Relaxed structures from a DFT study of Cu substituting for Si at the coincidence interface of Si-terminated CoSi2(111) with Ta-terminated WC-type TaN(0001)

They can include metastable forms and reference structures, such as a clean host or a free molecule. Learned potentials proposed many of the starting structures, and made any amorphous part.

A periodic cell (Co35CuN36Si69Ta48), relaxed in r2SCAN with the first 45 atoms held:
189
Lattice="9.3964 3.255 0 -7.5171 6.51 0 -0.1639 0.9145 26.5371" pbc="T T T"
Si 1.687 0.742 0.128
Si -0.131 4.011 0.103
Si 3.576 4.045 0.129
Si 7.318 3.988 0.099
Si -3.946 4.058 0.101
Si -2.024 7.272 0.135
Si 1.707 7.274 0.096
N 1.868 2.199 21.622
N -0.972 2.737 21.575
N 6.531 3.838 21.599
N 3.727 4.382 21.619
N 0.939 4.903 21.608
N -1.88 5.462 21.583
N -4.708 6.033 21.604
N 5.61 6.568 21.572
N -2.832 8.194 21.626
N 2.803 7.103 21.67
N -0.011 7.632 21.677
N 1.852 9.805 21.669
Ta 0.573 3.221 23.025
Ta 5.259 4.99 23.018
Ta -3.072 6.56 23.031
Ta -2.212 3.837 23.082
Ta 8.086 4.396 23.073
Ta 2.438 5.461 23.113
Ta -0.325 5.97 23.085
Ta -5.94 7.055 23.11
Ta 4.397 7.661 23.074
Ta -1.253 8.77 23.114
Ta 3.425 2.756 23.169
Ta 1.547 8.18 23.328
Si 5.187 3.729 25.204
Si 1.699 3.808 25.207
Si 3.328 7.011 25.234
Si -0.369 7.232 25.238
Si -4.138 7.261 25.209
Si 1.672 10.322 25.232
Si -2.219 3.852 25.54
Co -0.35 2.758 25.626
Co -2.204 6.015 25.647
Co 5.301 6.028 25.629
Co -5.937 5.936 25.697
Co 1.456 6.027 25.702
Co -0.284 9.345 25.703
Co 3.421 2.764 26.134
Si -0.179 1.843 1.577
Si -5.813 5.098 1.586
Si -2.045 5.11 1.583
Si 1.695 5.109 1.59
Si 5.457 5.117 1.577
Si -0.165 8.37 1.59
Si 3.584 1.851 1.793
Co -3.927 4.022 2.347
Co 7.338 4.034 2.349
Co 1.669 0.744 2.378
Co -0.181 4.014 2.352
Co 3.582 4.06 2.383
Co -2.015 7.262 2.389
Co 1.704 7.276 2.356
Si -2.058 2.941 3.167
Si 1.692 2.937 3.157
Si 5.471 2.949 3.159
Si -3.929 6.183 3.154
Si -0.153 6.173 3.171
Si 3.587 6.218 3.162
Si 1.676 9.437 3.166
Si 1.693 0.763 4.684
Si -3.935 4.02 4.668
Si -0.187 4.027 4.676
Si 3.574 4.026 4.69
Si 7.338 4.038 4.674
Si -2.046 7.284 4.695
Si 1.695 7.276 4.68
Co 1.686 2.935 5.441
Co 5.466 2.955 5.447
Co -3.925 6.193 5.434
Co -2.061 2.951 5.475
Co -0.177 6.191 5.472
Co 3.579 6.191 5.451
Co 1.686 9.449 5.458
Si -0.19 1.855 6.228
Si 3.582 1.86 6.188
Si 1.7 5.102 6.224
Si 5.46 5.116 6.249
Si -0.187 8.367 6.238
Si 3.585 8.365 6.177
Si -2.055 5.116 6.257
Si 1.671 2.934 7.73
Si 5.462 2.969 7.74
Si -3.902 6.202 7.718
Si 3.574 6.152 7.748
Si 1.683 9.444 7.748
Si -2.087 2.968 7.772
Si -0.187 6.189 7.774
Co 3.59 1.877 8.438
Co 1.7 5.073 8.537
Co 3.629 8.335 8.456
Co -0.232 1.869 8.561
Co -2.063 5.136 8.606
Co 5.444 5.12 8.589
Co -0.216 8.363 8.557
Si -5.783 7.282 9.102
Si 1.718 7.277 9.185
Si 7.302 4.015 9.333
Si -3.906 4.025 9.359
Si -0.187 4.049 9.361
Si 3.573 3.992 9.396
Si -2.121 7.318 9.418
Si 3.669 8.347 10.703
Si -0.267 1.903 10.803
Cu 3.614 1.901 10.834
Si 1.712 5.123 10.787
Si -0.229 8.38 10.807
Si -2.037 5.145 10.867
Si 5.415 5.141 10.857
Co -5.971 7.254 11.289
Co 1.777 7.372 11.422
Co 7.182 3.931 11.784
Co -0.173 4.12 11.818
Co -3.809 4.019 11.896
Co 3.512 4.214 11.895
Co -2.062 7.154 12.045
Si 5.253 2.902 12.136
Si 0.018 6.382 12.108
Si -1.975 2.78 12.247
Si 1.731 2.789 12.191
Si -4.239 6.282 12.235
Si 3.6 6.374 12.203
Si 1.72 9.526 12.235
Ta 5.331 4.942 14.138
Ta 3.442 2.779 14.273
Ta 8.121 4.359 14.333
Ta 2.462 5.45 14.324
Ta -5.968 7.117 14.268
Ta 0.556 3.303 14.401
Ta -2.205 3.901 14.425
Ta -3.101 6.565 14.438
Ta 4.398 7.674 14.357
Ta 1.559 8.105 14.354
Ta -1.204 8.685 14.352
Ta -0.375 5.976 14.456
N 3.748 4.379 15.736
N 1.87 2.217 15.786
N -0.978 2.745 15.843
N 6.559 3.846 15.769
N -4.72 6.026 15.822
N 5.606 6.559 15.794
N 2.811 7.073 15.817
N -2.813 8.195 15.83
N 1.869 9.791 15.79
N 0.925 4.905 15.869
N -1.909 5.478 15.918
N -0.004 7.628 15.863
Ta 3.434 2.757 17.24
Ta 5.304 4.923 17.215
Ta -5.971 7.095 17.249
Ta 0.612 3.288 17.275
Ta -2.217 3.832 17.284
Ta 8.125 4.377 17.255
Ta 2.494 5.462 17.259
Ta -0.323 6.008 17.309
Ta -3.156 6.563 17.292
Ta 4.36 7.636 17.261
Ta 1.554 8.177 17.279
Ta -1.267 8.729 17.267
N 1.869 2.206 18.712
N -0.961 2.743 18.718
N 6.555 3.841 18.702
N 3.742 4.38 18.702
N 0.932 4.921 18.727
N -1.895 5.467 18.733
N -4.724 6.012 18.718
N 5.611 6.548 18.704
N 2.799 7.095 18.731
N -0.01 7.643 18.742
N -2.836 8.192 18.723
N 1.861 9.802 18.725
Ta 5.3 4.923 20.146
Ta 3.427 2.756 20.18
Ta 0.613 3.29 20.162
Ta -2.212 3.837 20.161
Ta 8.119 4.372 20.17
Ta 2.491 5.469 20.183
Ta -0.32 6.01 20.19
Ta -3.15 6.559 20.168
Ta -5.973 7.094 20.181
Ta 4.361 7.645 20.173
Ta 1.549 8.18 20.23
Ta -1.27 8.722 20.186

A periodic cell (Co35CuN36Si69Ta48), relaxed in r2SCAN with the first 45 atoms held:
189
Lattice="9.3964 3.255 0 -7.5171 6.51 0 -0.1639 0.9145 26.5371" pbc="T T T"
Si 1.687 0.742 0.128
Si -0.131 4.011 0.103
Si 3.576 4.045 0.129
Si 7.318 3.988 0.099
Si -3.946 4.058 0.101
Si -2.024 7.272 0.135
Si 1.707 7.274 0.096
N 1.868 2.199 21.622
N -0.972 2.737 21.575
N 6.531 3.838 21.599
N 3.727 4.382 21.619
N 0.939 4.903 21.608
N -1.88 5.462 21.583
N -4.708 6.033 21.604
N 5.61 6.568 21.572
N -2.832 8.194 21.626
N 2.803 7.103 21.67
N -0.011 7.632 21.677
N 1.852 9.805 21.669
Ta 0.573 3.221 23.025
Ta 5.259 4.99 23.018
Ta -3.072 6.56 23.031
Ta -2.212 3.837 23.082
Ta 8.086 4.396 23.073
Ta 2.438 5.461 23.113
Ta -0.325 5.97 23.085
Ta -5.94 7.055 23.11
Ta 4.397 7.661 23.074
Ta -1.253 8.77 23.114
Ta 3.425 2.756 23.169
Ta 1.547 8.18 23.328
Si 5.187 3.729 25.204
Si 1.699 3.808 25.207
Si 3.328 7.011 25.234
Si -0.369 7.232 25.238
Si -4.138 7.261 25.209
Si 1.672 10.322 25.232
Si -2.219 3.852 25.54
Co -0.35 2.758 25.626
Co -2.204 6.015 25.647
Co 5.301 6.028 25.629
Co -5.937 5.936 25.697
Co 1.456 6.027 25.702
Co -0.284 9.345 25.703
Co 3.421 2.764 26.134
Si -0.176 1.838 1.578
Si -5.809 5.096 1.587
Si -2.039 5.106 1.584
Si 1.701 5.105 1.59
Si 5.461 5.115 1.578
Si -0.162 8.366 1.591
Si 3.59 1.846 1.794
Co -3.922 4.022 2.35
Co 1.675 0.741 2.382
Co -0.172 4.007 2.354
Co 7.34 4.028 2.35
Co 3.588 4.055 2.385
Co -2.011 7.257 2.393
Co 1.709 7.272 2.355
Si -2.051 2.936 3.163
Si 1.702 2.932 3.167
Si 5.476 2.942 3.17
Si -3.924 6.181 3.169
Si -0.146 6.167 3.169
Si 3.593 6.215 3.161
Si 1.681 9.433 3.166
Si -3.926 4.021 4.673
Si -0.168 4.012 4.679
Si 3.591 4.018 4.693
Si 7.34 4.025 4.675
Si -5.811 7.267 4.69
Si -2.041 7.275 4.702
Si 1.704 7.268 4.679
Co 3.59 6.184 5.449
Co -2.053 2.94 5.465
Co 1.718 2.925 5.457
Co 5.47 2.938 5.466
Co -3.917 6.193 5.461
Co -0.169 6.178 5.466
Co 1.696 9.442 5.455
Si 3.597 1.85 6.247
Si -0.173 1.851 6.21
Si 1.712 5.098 6.225
Si 5.47 5.108 6.244
Si -0.174 8.353 6.235
Si 3.59 8.357 6.178
Si -2.044 5.101 6.258
Si 1.727 2.933 7.75
Si 3.587 6.153 7.746
Si 1.693 9.439 7.747
Si -2.077 2.943 7.766
Si 5.477 2.953 7.756
Si -3.882 6.207 7.752
Si -0.179 6.175 7.767
Co -0.19 1.881 8.519
Co 1.705 5.082 8.535
Co -0.2 8.344 8.547
Co 3.64 8.331 8.455
Co 3.633 1.873 8.585
Co -2.047 5.098 8.598
Co 5.454 5.097 8.577
Si -5.807 7.262 9.105
Si 1.727 7.284 9.201
Si 7.354 4.012 9.304
Si -3.901 3.995 9.37
Si -0.168 4.038 9.371
Si 3.58 4.029 9.39
Si -2.05 7.255 9.398
Si 3.658 8.359 10.7
Si -0.176 1.887 10.773
Si 1.711 5.135 10.788
Si -0.269 8.405 10.829
Si 3.657 1.894 10.881
Si -2.038 5.101 10.868
Si 5.452 5.07 10.862
Co -5.803 7.296 11.3
Co 1.784 7.369 11.443
Co 7.396 4.002 11.652
Co 3.467 4.159 11.825
Co -3.816 3.951 11.867
Co -0.149 4.146 11.86
Co -2.127 7.111 11.943
Cu 5.39 2.95 12.134
Si -0.005 6.41 12.107
Si -1.934 2.79 12.238
Si 1.706 2.805 12.228
Si 3.602 6.33 12.182
Si 1.833 9.54 12.22
Si -4.2 6.163 12.269
Ta 5.318 4.951 14.141
Ta 3.443 2.789 14.274
Ta 8.117 4.354 14.311
Ta 2.45 5.453 14.308
Ta -5.954 7.115 14.268
Ta 1.555 8.113 14.336
Ta -1.22 8.684 14.348
Ta 0.547 3.3 14.418
Ta -2.214 3.898 14.417
Ta -3.101 6.587 14.449
Ta 4.397 7.664 14.352
Ta -0.387 5.968 14.453
N 3.747 4.385 15.733
N 1.867 2.219 15.795
N -0.986 2.744 15.841
N 6.557 3.842 15.762
N -4.719 6.024 15.822
N 5.603 6.564 15.802
N 2.805 7.076 15.809
N -2.815 8.204 15.834
N 1.867 9.791 15.78
N 0.918 4.909 15.87
N -1.912 5.479 15.916
N -0.011 7.632 15.855
Ta 3.431 2.76 17.241
Ta 8.122 4.377 17.247
Ta 5.302 4.925 17.212
Ta -5.973 7.096 17.248
Ta 0.609 3.289 17.276
Ta -2.221 3.834 17.282
Ta 2.491 5.465 17.254
Ta -0.326 6.011 17.306
Ta -3.158 6.564 17.294
Ta 4.357 7.638 17.26
Ta 1.552 8.178 17.271
Ta -1.268 8.732 17.265
N 1.867 2.207 18.714
N -0.964 2.743 18.717
N 6.554 3.843 18.701
N 3.74 4.382 18.701
N 0.93 4.923 18.726
N -1.896 5.468 18.733
N -4.726 6.013 18.718
N 5.609 6.55 18.704
N 2.797 7.096 18.729
N -0.01 7.644 18.741
N -2.837 8.194 18.723
N 1.859 9.802 18.722
Ta 5.299 4.923 20.145
Ta 3.426 2.757 20.179
Ta 0.612 3.291 20.162
Ta -2.213 3.838 20.16
Ta 8.118 4.372 20.168
Ta 2.49 5.47 20.182
Ta -0.321 6.011 20.188
Ta -3.151 6.559 20.168
Ta -5.974 7.094 20.18
Ta 4.36 7.645 20.172
Ta 1.548 8.18 20.228
Ta -1.27 8.722 20.185

A periodic cell (Co35CuN36Si69Ta48), relaxed in r2SCAN with the first 45 atoms held:
189
Lattice="9.3964 3.255 0 -7.5171 6.51 0 -0.1639 0.9145 26.5371" pbc="T T T"
Si 1.687 0.742 0.128
Si -0.131 4.011 0.103
Si 3.576 4.045 0.129
Si 7.318 3.988 0.099
Si -3.946 4.058 0.101
Si -2.024 7.272 0.135
Si 1.707 7.274 0.096
N 1.868 2.199 21.622
N -0.972 2.737 21.575
N 6.531 3.838 21.599
N 3.727 4.382 21.619
N 0.939 4.903 21.608
N -1.88 5.462 21.583
N -4.708 6.033 21.604
N 5.61 6.568 21.572
N -2.832 8.194 21.626
N 2.803 7.103 21.67
N -0.011 7.632 21.677
N 1.852 9.805 21.669
Ta 0.573 3.221 23.025
Ta 5.259 4.99 23.018
Ta -3.072 6.56 23.031
Ta -2.212 3.837 23.082
Ta 8.086 4.396 23.073
Ta 2.438 5.461 23.113
Ta -0.325 5.97 23.085
Ta -5.94 7.055 23.11
Ta 4.397 7.661 23.074
Ta -1.253 8.77 23.114
Ta 3.425 2.756 23.169
Ta 1.547 8.18 23.328
Si 5.187 3.729 25.204
Si 1.699 3.808 25.207
Si 3.328 7.011 25.234
Si -0.369 7.232 25.238
Si -4.138 7.261 25.209
Si 1.672 10.322 25.232
Si -2.219 3.852 25.54
Co -0.35 2.758 25.626
Co -2.204 6.015 25.647
Co 5.301 6.028 25.629
Co -5.937 5.936 25.697
Co 1.456 6.027 25.702
Co -0.284 9.345 25.703
Co 3.421 2.764 26.134
Si -0.175 1.831 1.576
Si -5.808 5.088 1.586
Si -2.039 5.097 1.582
Si 1.7 5.098 1.59
Si 5.462 5.106 1.577
Si -0.161 8.358 1.59
Si 3.59 1.835 1.793
Co -3.921 4.01 2.348
Co 7.342 4.019 2.348
Co 1.675 0.731 2.38
Co -0.173 3.998 2.352
Co 3.587 4.045 2.383
Co -2.01 7.247 2.389
Co 1.71 7.263 2.354
Si -2.05 2.924 3.163
Si 1.7 2.92 3.164
Si 5.478 2.932 3.161
Si -3.923 6.168 3.161
Si -0.145 6.156 3.166
Si 3.594 6.203 3.157
Si 1.683 9.421 3.163
Si -3.923 3.997 4.669
Si -0.17 3.991 4.676
Si 3.588 3.993 4.691
Si 7.346 4.007 4.672
Si -5.809 7.243 4.686
Si 1.708 7.249 4.676
Si -2.036 7.253 4.696
Co 5.475 2.917 5.45
Co -3.913 6.168 5.447
Co 3.593 6.161 5.446
Co -2.051 2.919 5.468
Co 1.71 2.898 5.454
Co -0.164 6.157 5.462
Co 1.7 9.421 5.452
Si -0.176 1.825 6.229
Si 3.6 1.826 6.221
Si 1.715 5.069 6.216
Si 5.472 5.08 6.239
Si -0.171 8.331 6.227
Si 3.595 8.335 6.173
Si -2.04 5.079 6.251
Si 1.707 2.883 7.742
Si 5.491 2.921 7.736
Si 3.591 6.117 7.737
Si -3.88 6.171 7.734
Si 1.707 9.404 7.737
Si -2.065 2.916 7.766
Si -0.172 6.144 7.761
Co 3.641 1.838 8.54
Co 1.703 5.029 8.525
Co -0.18 8.324 8.54
Co 3.645 8.299 8.452
Co -0.206 1.822 8.56
Co -2.042 5.076 8.596
Co 5.464 5.068 8.574
Si -5.789 7.224 9.098
Si 1.741 7.23 9.164
Si -3.896 3.972 9.349
Si 3.58 3.989 9.336
Si 7.328 3.965 9.332
Si -0.178 3.986 9.367
Si -2.03 7.239 9.372
Si 3.668 8.301 10.72
Si -0.21 1.794 10.828
Si 3.591 1.803 10.784
Si 1.706 5.04 10.778
Si 5.454 5.043 10.836
Si -0.15 8.344 10.801
Si -2.048 5.08 10.863
Co -5.785 7.238 11.294
Co 1.814 7.24 11.386
Co -3.812 3.897 11.84
Co 7.182 3.859 11.813
Co 3.512 4.041 11.801
Co -0.185 4.068 11.816
Co -2.09 7.173 11.909
Si 0.001 6.322 12.075
Si -1.963 2.72 12.235
Si 1.694 2.748 12.242
Si 5.274 2.872 12.19
Si 3.624 6.238 12.15
Si -4.146 6.12 12.252
Cu 1.783 9.493 12.281
Ta 5.324 4.942 14.125
Ta 3.432 2.799 14.306
Ta 8.142 4.367 14.332
Ta 2.451 5.466 14.311
Ta -5.95 7.123 14.285
Ta 4.388 7.669 14.316
Ta 0.547 3.324 14.413
Ta -2.216 3.904 14.404
Ta -0.392 5.984 14.439
Ta 1.533 8.134 14.356
Ta -1.204 8.69 14.367
Ta -3.104 6.593 14.458
N 3.742 4.394 15.749
N 1.866 2.227 15.797
N -0.981 2.757 15.846
N 6.563 3.854 15.765
N -4.72 6.024 15.817
N 5.6 6.563 15.777
N 2.801 7.081 15.809
N -2.822 8.21 15.846
N 1.867 9.798 15.796
N 0.914 4.922 15.868
N -1.918 5.482 15.913
N -0.005 7.634 15.866
Ta 5.302 4.931 17.212
Ta 3.43 2.765 17.251
Ta 0.607 3.297 17.278
Ta -2.221 3.838 17.278
Ta 8.123 4.384 17.253
Ta 2.491 5.471 17.256
Ta -0.329 6.015 17.307
Ta -3.159 6.566 17.296
Ta -5.973 7.099 17.251
Ta 4.357 7.639 17.251
Ta 1.553 8.183 17.277
Ta -1.269 8.736 17.272
N 1.866 2.21 18.716
N -0.964 2.749 18.718
N 6.554 3.846 18.702
N 3.739 4.387 18.703
N 0.929 4.928 18.726
N -1.897 5.47 18.733
N -4.727 6.014 18.717
N 5.608 6.553 18.701
N 2.798 7.099 18.729
N -0.011 7.647 18.742
N -2.838 8.196 18.727
N 1.86 9.806 18.726
Ta 5.299 4.926 20.145
Ta 3.426 2.759 20.182
Ta 0.611 3.293 20.163
Ta -2.214 3.839 20.159
Ta 8.118 4.374 20.17
Ta 2.49 5.472 20.183
Ta -0.322 6.012 20.189
Ta -3.151 6.56 20.169
Ta -5.974 7.096 20.182
Ta 4.36 7.646 20.17
Ta 1.548 8.182 20.23
Ta -1.27 8.724 20.187

A periodic cell (Co35CuN36Si69Ta48), relaxed in r2SCAN with the first 45 atoms held:
189
Lattice="9.3964 3.255 0 -7.5171 6.51 0 -0.1639 0.9145 26.5371" pbc="T T T"
Si 1.687 0.742 0.128
Si -0.131 4.011 0.103
Si 3.576 4.045 0.129
Si 7.318 3.988 0.099
Si -3.946 4.058 0.101
Si -2.024 7.272 0.135
Si 1.707 7.274 0.096
N 1.868 2.199 21.622
N -0.972 2.737 21.575
N 6.531 3.838 21.599
N 3.727 4.382 21.619
N 0.939 4.903 21.608
N -1.88 5.462 21.583
N -4.708 6.033 21.604
N 5.61 6.568 21.572
N -2.832 8.194 21.626
N 2.803 7.103 21.67
N -0.011 7.632 21.677
N 1.852 9.805 21.669
Ta 0.573 3.221 23.025
Ta 5.259 4.99 23.018
Ta -3.072 6.56 23.031
Ta -2.212 3.837 23.082
Ta 8.086 4.396 23.073
Ta 2.438 5.461 23.113
Ta -0.325 5.97 23.085
Ta -5.94 7.055 23.11
Ta 4.397 7.661 23.074
Ta -1.253 8.77 23.114
Ta 3.425 2.756 23.169
Ta 1.547 8.18 23.328
Si 5.187 3.729 25.204
Si 1.699 3.808 25.207
Si 3.328 7.011 25.234
Si -0.369 7.232 25.238
Si -4.138 7.261 25.209
Si 1.672 10.322 25.232
Si -2.219 3.852 25.54
Co -0.35 2.758 25.626
Co -2.204 6.015 25.647
Co 5.301 6.028 25.629
Co -5.937 5.936 25.697
Co 1.456 6.027 25.702
Co -0.284 9.345 25.703
Co 3.421 2.764 26.134
Si -0.191 1.823 1.581
Si -2.055 5.089 1.588
Si 1.687 5.088 1.595
Si 5.447 5.097 1.583
Si -0.177 8.348 1.596
Si 3.571 8.335 1.592
Si 3.568 1.822 1.797
Co 1.652 0.721 2.39
Co -3.942 4.001 2.355
Co -0.19 3.99 2.358
Co 3.572 4.034 2.391
Co 7.324 4.006 2.353
Co -2.03 7.234 2.399
Co 1.691 7.251 2.364
Si -2.072 2.912 3.165
Si 1.68 2.91 3.176
Si 5.456 2.916 3.176
Si -0.167 6.144 3.184
Si -3.949 6.157 3.177
Si 3.571 6.19 3.175
Si 1.66 9.407 3.181
Si -3.968 3.976 4.683
Si -0.208 3.975 4.686
Si 3.557 3.974 4.706
Si 7.31 3.982 4.681
Si -5.854 7.225 4.702
Si -2.078 7.225 4.713
Si 1.669 7.225 4.694
Co -2.094 2.896 5.467
Co 1.671 2.888 5.469
Co 5.444 2.887 5.472
Co -3.968 6.142 5.47
Co -0.204 6.134 5.489
Co 3.549 6.14 5.473
Co 1.657 9.391 5.475
Si -0.218 1.802 6.22
Si 3.554 1.803 6.228
Si 3.545 8.307 6.229
Si -2.091 5.055 6.263
Si 1.67 5.05 6.263
Si 5.429 5.054 6.252
Si -0.211 8.299 6.273
Si -2.131 2.891 7.768
Si 1.636 2.877 7.765
Si 5.444 2.869 7.767
Si -3.968 6.128 7.765
Si -0.229 6.113 7.793
Si 3.527 6.089 7.77
Si 1.647 9.349 7.77
Co -0.279 1.778 8.53
Co 3.559 1.812 8.533
Co 3.549 8.244 8.54
Co -2.111 5.044 8.599
Co 1.643 5.03 8.593
Co 5.408 5.028 8.578
Co -0.224 8.269 8.609
Si -5.867 7.205 9.124
Si -3.966 3.94 9.364
Si -0.242 3.935 9.364
Si 7.273 3.916 9.355
Si 3.513 3.954 9.357
Si -2.12 7.207 9.386
Si 1.661 7.19 9.375
Si -0.267 1.755 10.781
Si 3.5 1.766 10.785
Si 5.4 5.002 10.829
Si 3.534 8.242 10.788
Si -2.109 5.034 10.88
Si 1.621 5.02 10.869
Si -0.24 8.243 10.884
Co -5.904 7.173 11.321
Co -0.244 3.84 11.791
Co 7.186 3.82 11.816
Co -3.89 3.881 11.827
Co 3.464 4.005 11.804
Co 1.754 7.241 11.846
Cu -0.234 6.121 11.876
Co -2.259 7.203 11.869
Si -2.072 2.673 12.205
Si 5.241 2.868 12.181
Si 3.623 6.153 12.181
Si 1.671 2.671 12.252
Si -4.221 6.105 12.257
Si 1.737 9.487 12.266
Ta 5.327 4.947 14.116
Ta 3.439 2.784 14.304
Ta 8.137 4.38 14.33
Ta 2.441 5.451 14.328
Ta -5.949 7.123 14.271
Ta 4.391 7.673 14.306
Ta 0.557 3.333 14.409
Ta -2.193 3.922 14.369
Ta -0.323 6.023 14.359
Ta -3.08 6.604 14.421
Ta 1.562 8.14 14.402
Ta -1.198 8.699 14.358
N 3.754 4.39 15.744
N 1.875 2.228 15.794
N -0.974 2.768 15.832
N 6.573 3.86 15.76
N -4.707 6.027 15.799
N 5.615 6.571 15.753
N 2.815 7.085 15.819
N -2.808 8.214 15.831
N 1.875 9.819 15.802
N 0.92 4.933 15.855
N -1.878 5.495 15.87
N 0.004 7.638 15.866
Ta 3.439 2.767 17.246
Ta 5.312 4.936 17.205
Ta -5.962 7.105 17.249
Ta 4.37 7.646 17.244
Ta 0.616 3.302 17.271
Ta -2.21 3.847 17.26
Ta 8.131 4.393 17.252
Ta 2.501 5.475 17.257
Ta -0.32 6.02 17.287
Ta -3.145 6.568 17.276
Ta 1.561 8.19 17.286
Ta -1.261 8.739 17.267
N 1.873 2.213 18.712
N -0.959 2.755 18.711
N 6.559 3.85 18.698
N 3.747 4.389 18.699
N 0.934 4.931 18.72
N -1.889 5.473 18.72
N -4.717 6.017 18.709
N 5.617 6.557 18.692
N 2.806 7.102 18.728
N -0.007 7.648 18.739
N -2.831 8.197 18.72
N 1.866 9.812 18.725
Ta 5.303 4.928 20.142
Ta 3.43 2.76 20.179
Ta 0.615 3.295 20.16
Ta -2.21 3.842 20.153
Ta 8.121 4.377 20.168
Ta 2.493 5.473 20.182
Ta -0.319 6.013 20.184
Ta -3.147 6.561 20.163
Ta -5.97 7.098 20.18
Ta 4.365 7.648 20.167
Ta 1.551 8.183 20.23
Ta -1.267 8.725 20.185

A slab (Co35CuN36Si69Ta48), relaxed in r2SCAN with the first 45 atoms held:
189
Lattice="9.3964 3.255 0 -7.5171 6.51 0 0 0 37.41" pbc="T T F"
N -0.974 2.744 13.722
N -3.788 3.32 13.722
N 6.529 3.841 13.749
N 0.934 4.908 13.749
N -1.882 5.469 13.722
N -4.71 6.039 13.749
N -0.03 0.044 13.817
N 4.682 1.687 13.768
N 1.865 2.205 13.768
N 3.722 4.386 13.768
N 2.799 7.108 13.817
N -0.016 7.635 13.817
Ta -1.312 1.146 15.223
Ta 0.571 3.227 15.17
Ta -2.215 3.844 15.227
Ta -5.002 4.412 15.223
Ta 5.255 4.995 15.17
Ta -0.329 5.974 15.223
Ta -3.073 6.565 15.17
Ta 1.574 0.55 15.258
Ta 6.261 2.263 15.258
Ta 3.423 2.759 15.314
Ta 2.434 5.465 15.258
Ta 1.544 8.184 15.473
Si -0.207 0.553 17.38
Si 5.188 3.728 17.352
Si 1.702 3.803 17.352
Si 3.328 7.006 17.38
Si -0.368 7.228 17.38
Si -4.138 7.257 17.352
Si -2.215 3.844 17.686
Co -0.345 2.753 17.779
Co 7.234 2.831 17.846
Co -5.937 5.933 17.846
Co -2.204 6.009 17.779
Co 1.456 6.023 17.846
Co 5.302 6.026 17.779
Co 3.423 2.759 18.279
Si 1.526 1.652 18.813
Si -0.294 4.922 18.784
Si 7.155 4.897 18.784
Si -4.108 4.968 18.784
Si 3.413 4.956 18.813
Si -2.187 8.18 18.813
Si 1.544 8.184 18.778
Ta 1.543 0.589 6.506
Ta -1.275 1.131 6.505
Ta 6.243 2.217 6.506
Ta 3.423 2.76 6.504
Ta 0.604 3.302 6.502
Ta -2.215 3.845 6.5
Ta -5.035 4.388 6.505
Ta 5.302 4.929 6.502
Ta 2.483 5.473 6.506
Ta -0.335 6.016 6.505
Ta -3.155 6.558 6.502
Ta 1.544 8.185 6.511
N -0.022 0.045 7.984
N 4.676 1.676 7.98
N 1.858 2.216 7.98
N -0.962 2.758 7.977
N -3.782 3.303 7.977
N 6.555 3.844 7.98
N 3.735 4.387 7.98
N 0.918 4.93 7.98
N -1.901 5.473 7.977
N -4.722 6.015 7.98
N 2.795 7.101 7.984
N -0.02 7.643 7.984
Ta 1.543 0.589 9.412
Ta -1.275 1.13 9.409
Ta 6.243 2.216 9.412
Ta 3.423 2.759 9.409
Ta 0.605 3.301 9.405
Ta -2.215 3.844 9.4
Ta -5.036 4.388 9.409
Ta 5.301 4.929 9.405
Ta 2.483 5.473 9.412
Ta -0.334 6.016 9.409
Ta -3.154 6.558 9.405
Ta 1.544 8.184 9.424
N -0.024 0.041 10.88
N 4.677 1.679 10.866
N 1.86 2.213 10.866
N -0.964 2.755 10.857
N -3.784 3.306 10.857
N 6.554 3.842 10.863
N 3.732 4.386 10.866
N 0.92 4.93 10.862
N -1.897 5.473 10.857
N -4.722 6.017 10.862
N 2.793 7.104 10.88
N -0.017 7.643 10.88
Ta 1.541 0.589 12.331
Ta -1.28 1.123 12.32
Ta 6.244 2.214 12.331
Ta 3.423 2.759 12.331
Ta 0.607 3.297 12.304
Ta -2.215 3.844 12.299
Ta -5.039 4.396 12.32
Ta 5.297 4.929 12.304
Ta 2.485 5.475 12.331
Ta -0.325 6.014 12.321
Ta -3.152 6.562 12.304
Ta 1.544 8.184 12.376
Si -0.338 2.748 20.259
Si 7.189 2.758 20.268
Si -5.974 6.009 20.268
Si -2.202 6.015 20.258
Si 1.543 6.018 20.269
Si 5.297 6.022 20.258
Si 3.426 2.758 20.474
Co -4.092 4.936 21.025
Co -0.328 4.924 21.026
Co 7.175 4.925 21.025
Co 1.545 8.184 21.043
Co 1.51 1.654 21.076
Co 3.426 4.968 21.076
Co -2.179 8.161 21.075
Si -0.364 0.577 21.85
Si -2.214 3.843 21.803
Si 1.539 3.846 21.856
Si 5.309 3.846 21.856
Si -4.093 7.091 21.856
Si -0.309 7.08 21.851
Si 3.428 7.129 21.851
Si -4.085 4.936 23.34
Si -0.327 4.921 23.34
Si 7.177 4.927 23.34
Si 1.551 1.667 23.383
Si 3.421 4.93 23.383
Si -2.204 8.187 23.382
Si 1.549 8.183 23.369
Co -0.345 0.598 24.147
Co -2.211 3.842 24.069
Co -0.332 7.08 24.147
Co 3.444 7.106 24.149
Co 1.542 3.836 24.161
Co 5.303 3.85 24.16
Co -4.08 7.096 24.161
Si 7.183 2.745 24.89
Si -0.339 2.76 24.902
Si 3.427 2.757 24.911
Si -5.978 6.022 24.892
Si -2.209 6.004 24.902
Si 1.559 6.016 24.892
Si 5.313 6.016 24.904
Si -2.209 3.841 26.284
Si -0.363 0.597 26.441
Si -0.321 7.059 26.441
Si 3.458 7.122 26.442
Si 1.554 3.828 26.452
Si 5.296 3.844 26.451
Si -4.078 7.106 26.451
Co 7.161 2.684 27.191
Co 3.429 2.756 27.232
Co 1.627 6.022 27.194
Co -6.013 6.071 27.195
Co -0.401 2.8 27.258
Co -2.21 5.926 27.258
Co 5.383 6.049 27.26
Si 7.184 4.778 27.894
Si -4.21 5.002 27.897
Si -0.199 4.994 27.896
Si 1.538 1.691 28.008
Si 3.452 4.927 28.01
Si -2.218 8.16 28.005
Si 1.551 8.18 27.967
Cu -2.208 3.84 28.829
Si 3.43 2.756 29.533
Si 7.19 2.786 29.516
Si -5.938 5.993 29.518
Si 1.522 5.995 29.518
Si -0.204 2.685 29.579
Si 5.183 5.937 29.579
Si -2.21 6.156 29.578
Co -0.398 4.897 30.147
Co 7.197 4.997 30.144
Co -4.027 4.881 30.15
Co 1.597 1.626 30.327
Co 3.367 4.907 30.33
Co -2.193 8.243 30.325
Co 1.551 8.181 30.254
Si -0.341 0.561 30.887
Si 1.515 3.843 30.932
Si 5.326 3.869 30.93
Si -4.074 7.067 30.931
Si -0.302 7.1 30.886
Si 3.413 7.119 30.89
